Relaxed surfaces of KAl3MgTiSi2O12 (C2)

Miller indices refer to the conventional cell with roughly a = 5.2 Å, b = 9.1 Å, c = 10.2 Å, beta = 100.0°. A slab's termination, or an adsorbate's site, needn't be the most stable one. Unless it was free, the lattice is the bulk crystal's, which may come from another functional.

A (001) slab (12 Al, 4 K, 4 Mg, 48 O, 8 Si and 4 Ti atoms), relaxed in r2SCAN with the first 46 atoms held:
80
Lattice="5.2794 0 0 0.0147 9.1356 0 0 0 35.6164" pbc="T T F"
Ti 3.779 0.027 12.794
Mg 0.961 1.446 12.794
Al 3.59 2.961 12.794
Ti 1.146 4.595 12.794
Mg 3.608 6.014 12.794
Al 0.957 7.529 12.794
O 4.364 1.489 13.682
O 1.731 6.057 13.682
O 1.902 2.99 13.789
O 4.549 7.557 13.789
O 4.507 4.316 13.877
O 1.875 8.884 13.877
Al 1.865 2.89 15.578
Si 4.498 4.374 15.575
Al 4.512 7.458 15.578
Si 1.866 8.942 15.575
O 1.417 1.288 16.011
O 4.064 5.856 16.011
O 3.44 3.305 16.132
O 0.692 4.035 16.112
O 0.808 7.873 16.132
O 3.339 8.603 16.112
K 4.527 1.351 17.808
K 1.894 5.919 17.808
O 2.294 1.255 19.505
O 3.041 3.999 19.485
O 4.941 5.823 19.505
O 0.408 8.567 19.485
O 0.281 3.259 19.605
O 2.928 7.827 19.605
Al 1.892 2.844 20.038
Si 4.496 4.378 20.041
Al 4.539 7.412 20.038
Si 1.864 8.945 20.041
O 4.45 4.415 21.74
O 1.818 8.983 21.74
O 1.996 2.826 21.828
O 4.643 7.394 21.828
O 4.565 1.14 21.934
O 1.932 5.708 21.934
Ti 3.007 1.367 22.822
Mg 0.189 2.785 22.822
Al 2.818 4.3 22.822
Ti 0.374 5.935 22.822
Mg 2.836 7.353 22.822
Al 0.185 8.868 22.822
K 5.279 9.132 8.229
O 3.851 2.589 9.42
O 2.989 9.074 9.445
O 0.44 4.467 9.495
O 3.776 6.596 9.544
O 1.2 7.202 9.455
O 1.045 1.908 9.6
Al 2.656 1.537 10.023
Si 5.263 3.042 10.014
Al 0.049 6.042 10.001
Si 2.643 7.605 10.013
O 5.212 3.068 11.717
O 2.594 7.649 11.707
O 2.769 1.486 11.804
O 0.138 6.054 11.8
O 2.705 4.368 11.908
O 0.069 8.936 11.895
O 3.589 2.83 23.709
O 0.96 7.393 23.721
O 1.126 4.334 23.816
O 3.781 8.897 23.814
O 1.101 1.073 23.899
O 3.722 5.66 23.91
Si 1.09 1.147 25.603
Al 1.075 4.203 25.612
Si 3.713 5.714 25.602
Al 3.757 8.834 25.598
O 0.645 2.613 26.006
O 5.173 5.345 26.137
O 3.384 7.22 26.07
O 0.039 0.062 26.155
O 2.529 0.75 26.167
O 2.584 4.765 26.202
K 1.152 7.223 27.392

A (110) slab (9 Al, 3 K, 3 Mg, 36 O, 6 Si and 3 Ti atoms), relaxed in r2SCAN with the first 23 atoms held:
60
Lattice="5.2794 0 0 0.772 10.1173 0 0 0 28.9708" pbc="T T F"
O 5.15 2.86 12.061
Mg 1.747 3.746 12.136
O 3.555 4.727 12.308
Al 3.45 6.498 12.562
O 1.84 6.872 13.031
Al 2.652 0.795 13.198
O 4.227 0.192 13.537
O 2.689 2.556 13.534
Al 4.376 3.546 13.637
O 4.599 6.894 13.78
O 0.729 4.604 13.894
Si 0.775 6.292 14.082
O 1.479 0.115 14.263
Si 5.285 0.602 14.67
O 5.294 2.293 14.837
O 3.491 4.24 15.15
Ti 1.933 3.329 15.257
O 1.22 6.632 15.585
K 3.453 8.301 15.905
O 5.623 10.091 16.081
O 2.518 2.255 16.588
Mg 4.394 3.141 16.663
O 0.923 4.122 16.835
O 1.347 5.063 7.823
Al 0.853 6.581 8.336
O 4.583 7.227 8.47
O 1.706 0.699 8.91
Al 0.19 1.387 9.082
O 2.048 7.499 9.124
O 5.48 3.065 9.166
Al 1.771 4.174 9.253
O 3.351 5.169 9.615
Si 3.459 6.841 9.56
O 4.164 0.534 9.674
Si 2.723 1.119 10.098
O 2.751 2.809 10.166
Ti 4.567 3.974 10.723
O 0.858 4.907 10.671
O 3.843 7.302 11.055
O 2.231 0.574 11.51
K 0.833 8.805 11.542
Al 0.919 5.901 17.165
Al 5.243 0.267 17.782
O 4.663 6.354 17.821
O 5.336 2.02 18.084
Al 1.745 2.945 18.147
O 3.374 4.022 18.108
O 2.315 9.716 18.098
O 2.125 6.34 18.353
Si 3.513 5.58 18.66
O 4.831 9.663 18.858
Si 2.59 0.116 19.24
O 2.659 1.795 19.251
O 1.038 3.719 19.646
Ti 4.575 3.318 19.8
O 3.961 5.17 20.169
K 0.949 7.862 20.257
O 2.714 9.997 20.7
Mg 1.363 1.765 20.862
O 4.769 2.269 21.178

A (10-1) slab (15 Al, 5 K, 5 Mg, 60 O, 10 Si and 5 Ti atoms), relaxed in r2SCAN:
100
Lattice="9.1484 0 0 0 10.698 0 0 0 27.8892" pbc="T T F"
O 8.47 6.647 7.554
O 0.973 4.25 7.707
O 3.975 3.702 7.769
O 6.455 4.952 8.19
K 4.795 0.722 8.265
O 2.237 1.585 8.332
O 7.317 1.829 8.257
Mg 8.07 3.609 8.331
Al 0.692 5.901 8.336
Ti 2.385 3.371 8.474
Si 7.469 6.159 8.734
O 1.905 6.896 9.033
Al 4.967 4.339 9.101
O 8.633 5.239 9.571
O 6.919 7.354 9.64
Si 7.624 1.262 9.723
O 9.027 0.476 9.84
Al 1.457 1.132 9.841
O 3.234 4.86 9.901
O 4.845 2.832 10.21
Si 2.895 6.487 10.241
O 4.256 7.325 10.323
O 6.496 0.363 10.444
O 1.379 2.878 10.361
O 7.732 2.733 10.579
O 5.791 5.081 10.575
O 2.464 0.199 10.863
Al 5.812 6.82 10.866
K 9.124 8.832 11.371
Al 9.125 3.394 11.532
Mg 3.017 3.496 11.481
Ti 5.916 3.486 11.535
O 2.225 6.604 11.696
Al 6.082 0.267 12.135
Si 3.033 0.162 12.362
O 4.524 10.283 12.391
O 6.4 6.815 12.501
O 1.347 4.144 12.596
O 7.65 4.32 12.563
O 4.544 3.932 12.702
O 6.015 1.924 12.821
O 0.054 2.03 12.766
O 3.017 1.766 12.93
Al 1.398 5.885 13.013
O 8.972 6.574 12.985
O 7.252 10.124 13.092
Si 7.536 5.904 13.22
O 2.123 9.921 13.312
Ti 1.305 2.595 13.945
Al 4.543 2.595 13.945
Mg 7.586 2.595 13.945
K 4.3 7.944 13.945
O 2.123 5.967 14.577
Si 7.536 9.984 14.669
O 7.252 5.764 14.797
O 8.972 9.314 14.904
Al 1.398 10.002 14.876
O 3.017 3.423 14.96
O 0.054 3.16 15.123
O 6.015 3.266 15.068
O 4.544 1.258 15.187
O 7.65 0.87 15.326
O 1.347 1.045 15.293
O 6.4 9.072 15.388
Si 3.033 5.028 15.527
O 4.524 5.605 15.498
Al 6.082 4.923 15.755
O 2.225 9.283 16.193
Mg 3.017 1.693 16.408
Ti 5.916 1.703 16.354
Al 9.125 1.795 16.358
K 9.124 7.055 16.518
O 2.464 4.99 17.026
Al 5.812 9.068 17.023
O 5.791 0.109 17.315
O 7.732 2.457 17.31
O 6.496 4.827 17.445
O 1.379 2.311 17.528
O 4.256 8.563 17.566
Si 2.895 9.401 17.648
O 4.845 2.358 17.679
O 3.234 0.33 17.988
Al 1.457 4.057 18.048
O 9.027 4.713 18.049
Si 7.624 3.928 18.166
O 6.919 8.534 18.249
O 8.633 10.649 18.318
Al 4.967 0.85 18.789
O 1.905 8.991 18.856
Si 7.469 9.729 19.155
Ti 2.385 1.819 19.415
Mg 8.07 1.58 19.558
O 7.317 3.361 19.632
O 2.237 3.605 19.557
K 4.795 4.467 19.624
Al 0.692 9.987 19.554
O 6.455 0.237 19.699
O 3.975 1.488 20.121
O 0.973 0.939 20.182
O 8.47 9.24 20.335

A (130) slab (12 Al, 4 K, 4 Mg, 48 O, 8 Si and 4 Ti atoms), relaxed in r2SCAN with the first 28 atoms held:
80
Lattice="9.1356 0 0 1.3384 10.058 0 0 0 25.8913" pbc="T T F"
O 9.056 1.455 10.948
O 6.493 1.508 11.578
O 2.665 1.378 11.687
Al 2.967 4.723 11.721
Mg 6.019 4.722 11.734
O 8.608 8.051 11.717
O 3.311 8.063 11.828
Ti 9.169 4.708 11.914
O 5.863 7.894 12.437
O 1.496 5.549 12.563
O 7.565 5.642 12.747
O 4.323 5.732 12.717
Si 4.382 7.426 12.838
Al 7.465 7.429 12.848
K 1.358 9.65 13.044
Si 3.046 1.821 13.18
Al 6.081 1.815 13.217
O 3.084 3.518 13.265
O 8.945 3.703 13.399
O 6.063 3.591 13.46
O 4.492 1.252 13.58
O 1.93 1.305 14.209
O 7.237 1.175 14.319
O 4.045 7.848 14.349
Mg 1.456 4.519 14.366
Al 7.539 4.52 14.353
Ti 4.605 4.505 14.546
O 7.883 7.859 14.46
K 9.33 9.825 7.874
O 5.932 5.218 8.008
O 5.094 2.724 8.287
Al 6.704 3.533 8.326
O 3.096 4.512 8.3
O 8.267 4.529 8.28
O 7.405 2.006 8.998
Si 3.743 3.179 9.027
Al 7.366 5.942 9.031
O 4.049 7.598 8.957
O 7.887 7.722 9.013
O 2.567 2.05 9.134
Mg 1.152 4.771 9.075
Ti 4.495 5.854 9.144
O 1.256 8.281 9.766
O 9.039 5.955 10.227
Al 2.81 7.646 10.235
Si 8.991 7.6 10.226
O 2.828 5.917 10.338
O 6.003 6.029 10.268
K 5.866 9.762 10.443
O 4.221 3.846 10.542
Al 1.536 2.027 10.576
Si 7.632 2.138 10.608
O 1.406 3.768 10.83
O 7.606 3.745 10.9
O 6.217 5.449 15.232
O 1.16 7.772 15.169
O 8.98 5.5 15.336
O 3.271 5.599 15.544
Si 8.845 7.187 15.523
Al 2.79 7.39 15.486
Si 7.672 1.5 15.823
O 7.787 3.209 15.777
O 4.578 3.344 15.785
Al 1.511 1.623 15.862
O 1.35 3.459 16.013
K 5.961 9.826 15.961
O 9.113 0.901 16.152
O 6.538 1.316 16.936
Al 6.625 6.093 16.891
O 8.022 7.167 16.928
Ti 8.857 4.269 17.028
Mg 5.951 3.118 17.149
O 2.616 1.618 17.221
Si 3.626 5.92 17.29
O 2.726 7.245 17.25
O 5.109 6.446 17.537
Al 2.244 3.255 17.628
O 7.174 4.622 17.732
O 3.34 4.538 18.044
O 0.673 3.723 18.378
